Relaxed structures from a DFT study of CoCp(CO)2 adsorbed on fluorinated monoclinic HfO2(001), with 7.6 bridging F per nm²

They can include metastable forms and reference structures, such as a clean host or a free molecule. Learned potentials proposed many of the starting structures, and made any amorphous part.

A slab (C7CoF16H5Hf32O58), relaxed in r2SCAN+rVV10 with the first 28 atoms held:
119
Lattice="10.179 0 0 0 10.3684 0 0 0 31" pbc="T T F"
F 4.031 1.17 5
F 9.121 1.17 5
F 4.032 6.354 5
F 9.121 6.354 5
O 4.256 3.743 5.235
O 9.346 3.743 5.235
O 4.256 8.927 5.235
O 9.346 8.927 5.235
F 1.398 0.967 5.609
F 6.487 0.967 5.609
F 1.398 6.151 5.609
F 6.488 6.151 5.609
Hf 3.034 4.912 6.149
Hf 8.123 4.912 6.149
Hf 3.034 10.096 6.149
Hf 8.123 10.096 6.149
Hf 0.001 2.387 6.374
Hf 5.09 2.387 6.374
Hf 0.001 7.572 6.374
Hf 5.09 7.572 6.374
O 1.676 3.53 6.748
O 6.765 3.53 6.748
O 1.676 8.714 6.748
O 6.765 8.714 6.748
O 3.606 1.24 7.465
O 8.695 1.24 7.466
O 3.606 6.424 7.466
O 8.695 6.424 7.465
O 4.039 3.889 7.77
O 9.124 3.888 7.774
O 4.04 9.074 7.766
O 9.126 9.074 7.771
O 0.849 1.602 8.268
O 5.941 1.6 8.264
O 0.85 6.783 8.268
O 5.942 6.783 8.264
Hf 2.462 2.772 8.663
Hf 7.547 2.776 8.67
Hf 2.462 7.959 8.661
Hf 7.549 7.96 8.667
Hf 4.712 0.225 9.113
Hf 9.794 0.227 9.114
Hf 4.714 5.407 9.114
Hf 9.795 5.409 9.113
O 1.268 4.213 9.448
O 1.274 9.414 9.434
O 6.366 9.409 9.45
O 6.365 4.218 9.459
O 3.141 1.325 10.056
O 8.226 1.326 10.062
O 3.14 6.507 10.054
O 8.229 6.508 10.057
O 3.617 3.845 10.343
O 3.617 9.03 10.329
O 8.708 9.029 10.347
O 8.707 3.843 10.362
O 0.383 0.938 10.969
O 5.487 0.953 10.956
O 0.385 6.114 10.958
O 5.489 6.133 10.952
Hf 2.042 4.931 11.283
Hf 7.154 4.953 11.307
Hf 2.048 10.123 11.276
Hf 7.154 10.139 11.295
Hf 4.297 2.401 11.732
Hf 4.289 7.58 11.714
Hf 9.382 7.578 11.735
Hf 9.379 2.399 11.753
O 0.836 3.535 12.127
O 5.915 3.569 12.131
O 0.858 8.693 12.076
O 5.913 8.744 12.102
O 2.704 1.278 12.638
O 2.703 6.453 12.632
O 7.805 6.487 12.647
O 7.799 1.303 12.658
O 3.16 3.923 12.926
O 3.168 9.114 12.908
O 8.254 9.149 12.933
O 8.259 3.965 12.963
O 5.035 6.855 13.63
O 5.05 1.675 13.654
O 10.136 1.661 13.695
O 10.144 6.842 13.664
Hf 1.663 2.759 14.022
Hf 6.755 2.781 14.018
Hf 1.685 7.923 13.978
Hf 6.737 7.955 13.979
Hf 3.717 0.266 14.237
Hf 3.728 5.432 14.242
Hf 8.79 0.274 14.324
Hf 8.795 5.47 14.348
F 0.333 9.391 14.613
F 0.3 4.19 14.749
F 5.38 4.23 14.782
F 5.378 9.416 14.757
O 7.405 6.548 15.15
O 2.495 1.408 15.196
O 7.47 1.386 15.185
O 2.517 6.595 15.185
F 7.848 3.945 15.433
F 2.75 3.977 15.401
F 7.846 9.091 15.394
F 2.761 9.155 15.374
O 9.714 6.22 16.493
O 9.619 0.247 16.762
C 10.143 7.117 17.093
H 3.374 7.688 17.308
C 10.091 9.685 17.268
Co 0.728 8.359 17.974
H 2.844 10.209 18.061
C 2.775 7.992 18.15
C 2.483 9.311 18.538
H 1.978 6.046 18.91
C 2.003 7.123 18.987
C 1.554 9.261 19.646
C 1.28 7.91 19.94
H 1.131 10.119 20.146
H 0.617 7.537 20.702

A slab (C7CoF16H5Hf32O58), relaxed in r2SCAN+rVV10 with the first 28 atoms held:
119
Lattice="10.179 0 0 0 10.3684 0 0 0 31" pbc="T T F"
F 4.031 1.17 5
F 9.121 1.17 5
F 4.032 6.354 5
F 9.121 6.354 5
O 4.256 3.743 5.235
O 9.346 3.743 5.235
O 4.256 8.927 5.235
O 9.346 8.927 5.235
F 1.398 0.967 5.609
F 6.487 0.967 5.609
F 1.398 6.151 5.609
F 6.488 6.151 5.609
Hf 3.034 4.912 6.149
Hf 8.123 4.912 6.149
Hf 3.034 10.096 6.149
Hf 8.123 10.096 6.149
Hf 0.001 2.387 6.374
Hf 5.09 2.387 6.374
Hf 0.001 7.572 6.374
Hf 5.09 7.572 6.374
O 1.676 3.53 6.748
O 6.765 3.53 6.748
O 1.676 8.714 6.748
O 6.765 8.714 6.748
O 3.606 1.24 7.465
O 8.695 1.24 7.466
O 3.606 6.424 7.466
O 8.695 6.424 7.465
O 4.038 3.888 7.768
O 9.127 3.889 7.769
O 4.035 9.073 7.775
O 9.129 9.073 7.77
O 0.854 1.597 8.265
O 5.94 1.599 8.266
O 0.851 6.784 8.264
O 5.942 6.783 8.263
Hf 2.461 2.775 8.665
Hf 7.55 2.774 8.663
Hf 2.456 7.961 8.669
Hf 7.55 7.958 8.664
Hf 4.706 0.227 9.115
Hf 9.805 0.224 9.117
Hf 4.705 5.411 9.111
Hf 9.794 5.412 9.111
O 1.269 4.22 9.446
O 6.358 4.218 9.447
O 6.363 9.406 9.444
O 1.275 9.402 9.463
O 3.138 1.325 10.06
O 8.231 1.325 10.057
O 3.138 6.512 10.056
O 8.228 6.51 10.054
O 3.615 3.843 10.339
O 8.701 3.848 10.339
O 8.712 9.029 10.344
O 3.619 9.035 10.36
O 0.396 0.948 10.961
O 5.481 0.943 10.959
O 0.397 6.141 10.95
O 5.478 6.131 10.952
Hf 2.053 4.947 11.28
Hf 7.135 4.944 11.282
Hf 2.065 10.138 11.314
Hf 7.14 10.123 11.283
Hf 4.287 2.393 11.739
Hf 9.373 2.397 11.727
Hf 4.293 7.588 11.74
Hf 9.396 7.591 11.734
O 0.809 3.569 12.11
O 5.913 3.554 12.12
O 0.839 8.746 12.137
O 5.936 8.716 12.102
O 7.78 1.282 12.644
O 2.707 6.477 12.642
O 7.815 6.466 12.634
O 2.712 1.297 12.655
O 3.153 3.943 12.909
O 8.244 3.934 12.923
O 8.257 9.121 12.923
O 3.177 9.139 12.969
O 10.121 1.674 13.645
O 5.077 6.82 13.646
O 5.045 1.676 13.673
O 10.158 6.851 13.671
Hf 1.643 2.777 13.993
Hf 6.751 2.765 14.007
Hf 6.764 7.942 13.998
Hf 1.679 7.967 14.028
Hf 3.715 5.446 14.247
Hf 8.812 5.45 14.248
Hf 8.799 0.265 14.26
Hf 3.711 0.292 14.364
F 5.392 4.24 14.744
F 5.381 9.338 14.695
F 0.284 4.233 14.768
F 0.28 9.416 14.765
O 2.346 1.403 15.172
O 7.578 1.43 15.196
O 2.5 6.606 15.188
O 7.57 6.588 15.187
F 2.749 3.969 15.372
F 7.844 3.978 15.393
F 2.72 9.159 15.44
F 7.825 9.163 15.391
O 4.668 0.771 16.459
H 6.419 5.189 17.002
C 4.766 1.717 17.14
H 7.579 2.851 17.601
C 6.246 4.614 17.899
Co 4.848 3.064 18.147
C 3.128 3.213 18.178
O 1.986 3.305 18.222
C 6.874 3.377 18.227
C 5.347 4.91 18.947
H 4.678 5.757 18.988
C 6.411 2.952 19.52
H 6.709 2.05 20.031
C 5.461 3.889 19.961
H 4.892 3.845 20.876

A slab (C7CoF16H5Hf32O58), relaxed in r2SCAN+rVV10 with the first 28 atoms held:
119
Lattice="10.179 0 0 0 10.3684 0 0 0 31" pbc="T T F"
F 4.031 1.17 5
F 9.121 1.17 5
F 4.032 6.354 5
F 9.121 6.354 5
O 4.256 3.743 5.235
O 9.346 3.743 5.235
O 4.256 8.927 5.235
O 9.346 8.927 5.235
F 1.398 0.967 5.609
F 6.487 0.967 5.609
F 1.398 6.151 5.609
F 6.488 6.151 5.609
Hf 3.034 4.912 6.149
Hf 8.123 4.912 6.149
Hf 3.034 10.096 6.149
Hf 8.123 10.096 6.149
Hf 0.001 2.387 6.374
Hf 5.09 2.387 6.374
Hf 0.001 7.572 6.374
Hf 5.09 7.572 6.374
O 1.676 3.53 6.748
O 6.765 3.53 6.748
O 1.676 8.714 6.748
O 6.765 8.714 6.748
O 3.606 1.24 7.465
O 8.695 1.24 7.466
O 3.606 6.424 7.466
O 8.695 6.424 7.465
O 4.037 3.888 7.769
O 9.127 3.89 7.769
O 4.035 9.074 7.775
O 9.129 9.073 7.77
O 0.854 1.596 8.264
O 5.94 1.599 8.266
O 0.851 6.784 8.263
O 5.942 6.781 8.263
Hf 2.462 2.774 8.666
Hf 7.549 2.773 8.662
Hf 2.456 7.961 8.669
Hf 7.55 7.958 8.664
Hf 4.706 0.227 9.116
Hf 9.806 0.223 9.117
Hf 4.706 5.411 9.112
Hf 9.794 5.412 9.111
O 1.268 4.219 9.447
O 6.362 9.406 9.445
O 6.355 4.214 9.451
O 1.275 9.401 9.465
O 3.138 1.324 10.061
O 8.233 1.324 10.054
O 3.139 6.512 10.055
O 8.228 6.509 10.054
O 3.615 3.843 10.343
O 8.7 3.848 10.341
O 8.713 9.029 10.344
O 3.62 9.036 10.361
O 0.398 6.141 10.949
O 0.397 0.948 10.961
O 5.483 0.945 10.96
O 5.479 6.133 10.952
Hf 2.051 4.946 11.28
Hf 7.134 4.942 11.285
Hf 2.066 10.139 11.315
Hf 7.141 10.125 11.283
Hf 4.289 2.393 11.744
Hf 9.372 2.397 11.726
Hf 4.296 7.591 11.738
Hf 9.396 7.589 11.734
O 0.807 3.571 12.113
O 5.908 3.561 12.133
O 0.839 8.745 12.139
O 5.938 8.717 12.104
O 7.785 1.281 12.635
O 2.708 6.479 12.638
O 7.816 6.465 12.635
O 2.713 1.298 12.657
O 3.149 3.943 12.914
O 8.243 3.932 12.926
O 8.26 9.117 12.922
O 3.179 9.141 12.97
O 10.123 1.675 13.646
O 5.078 6.819 13.646
O 5.042 1.679 13.681
O 10.159 6.848 13.67
Hf 1.643 2.774 13.995
Hf 6.749 2.769 14.02
Hf 6.768 7.94 13.999
Hf 1.68 7.965 14.027
Hf 3.715 5.448 14.238
Hf 8.813 5.444 14.25
Hf 8.806 0.258 14.254
Hf 3.711 0.291 14.371
F 5.386 9.337 14.697
F 0.295 4.235 14.775
F 5.383 4.242 14.766
F 0.286 9.411 14.765
O 2.344 1.4 15.174
O 7.564 1.405 15.171
O 2.496 6.596 15.186
O 7.57 6.582 15.187
F 2.767 3.962 15.386
F 7.856 3.972 15.399
F 2.724 9.151 15.44
F 7.832 9.155 15.389
O 4.661 0.747 16.472
H 6.191 5.29 16.957
C 5.184 1.552 17.137
H 3.719 4.241 17.413
C 5.851 4.774 17.842
O 8.481 1.338 18.064
C 7.466 1.871 18.064
Co 5.955 2.704 18.099
C 4.566 4.218 18.083
C 6.659 4.438 18.958
H 7.707 4.672 19.066
C 4.568 3.594 19.381
H 3.734 3.079 19.83
C 5.857 3.728 19.922
H 6.201 3.342 20.868

A slab (C7CoF16H5Hf32O58), relaxed in r2SCAN+rVV10 with the first 28 atoms held:
119
Lattice="10.179 0 0 0 10.3684 0 0 0 31" pbc="T T F"
F 4.031 1.17 5
F 9.121 1.17 5
F 4.032 6.354 5
F 9.121 6.354 5
O 4.256 3.743 5.235
O 9.346 3.743 5.235
O 4.256 8.927 5.235
O 9.346 8.927 5.235
F 1.398 0.967 5.609
F 6.487 0.967 5.609
F 1.398 6.151 5.609
F 6.488 6.151 5.609
Hf 3.034 4.912 6.149
Hf 8.123 4.912 6.149
Hf 3.034 10.096 6.149
Hf 8.123 10.096 6.149
Hf 0.001 2.387 6.374
Hf 5.09 2.387 6.374
Hf 0.001 7.572 6.374
Hf 5.09 7.572 6.374
O 1.676 3.53 6.748
O 6.765 3.53 6.748
O 1.676 8.714 6.748
O 6.765 8.714 6.748
O 3.606 1.24 7.465
O 8.695 1.24 7.466
O 3.606 6.424 7.466
O 8.695 6.424 7.465
O 4.038 3.889 7.77
O 9.125 3.889 7.772
O 4.036 9.073 7.772
O 9.13 9.074 7.768
O 0.854 1.597 8.262
O 5.939 1.601 8.267
O 0.851 6.783 8.263
O 5.941 6.784 8.27
Hf 2.463 2.773 8.665
Hf 7.548 2.774 8.665
Hf 2.457 7.96 8.666
Hf 7.552 7.959 8.665
Hf 4.707 0.225 9.114
Hf 9.803 0.225 9.114
Hf 4.708 5.409 9.114
Hf 9.793 5.412 9.114
O 1.269 4.217 9.447
O 6.366 9.41 9.439
O 6.359 4.216 9.454
O 1.274 9.404 9.457
O 3.138 1.323 10.057
O 8.23 1.327 10.056
O 3.141 6.511 10.054
O 8.227 6.51 10.058
O 3.619 3.838 10.343
O 8.713 9.028 10.338
O 8.703 3.85 10.352
O 3.617 9.035 10.352
O 0.401 6.14 10.947
O 5.48 0.938 10.961
O 0.395 0.953 10.957
O 5.472 6.116 10.97
Hf 2.054 4.944 11.277
Hf 7.13 4.928 11.3
Hf 2.059 10.14 11.302
Hf 7.147 10.129 11.28
Hf 4.3 2.393 11.744
Hf 9.373 2.402 11.736
Hf 4.296 7.595 11.733
Hf 9.386 7.581 11.728
O 5.931 3.525 12.131
O 0.814 3.575 12.118
O 0.83 8.744 12.126
O 5.937 8.723 12.091
O 7.795 1.275 12.644
O 2.704 6.478 12.636
O 7.804 6.457 12.639
O 2.72 1.292 12.651
O 3.16 3.946 12.911
O 8.262 9.109 12.91
O 8.242 3.921 12.953
O 3.171 9.137 12.951
O 10.16 1.667 13.637
O 5.048 1.671 13.699
O 10.152 6.838 13.663
O 5.048 6.886 13.661
Hf 1.661 2.792 13.997
Hf 6.772 7.948 13.987
Hf 1.668 7.95 14.007
Hf 6.745 2.76 14.08
Hf 8.836 0.26 14.233
Hf 3.716 5.463 14.238
Hf 3.705 0.276 14.333
Hf 8.8 5.441 14.268
F 5.447 4.365 14.649
F 5.415 9.411 14.705
F 0.304 4.237 14.775
F 0.293 9.4 14.765
O 2.398 1.421 15.169
O 7.649 1.412 15.193
O 2.495 6.612 15.192
O 7.571 6.61 15.183
F 2.796 3.975 15.382
F 7.851 3.987 15.431
F 2.703 9.154 15.411
F 7.854 9.16 15.379
O 5.486 2.552 16.518
H 4.677 8.076 16.671
C 5.008 1.619 17.012
H 6.856 9.55 17.304
C 4.838 8.637 17.576
Co 4.34 0.282 17.832
C 2.729 0.909 17.897
C 5.979 9.417 17.918
O 1.658 1.293 18.024
H 2.903 8.369 18.633
C 3.895 8.794 18.616
C 5.761 9.998 19.215
C 4.476 9.625 19.643
H 6.447 0.28 19.734
H 3.99 9.929 20.556
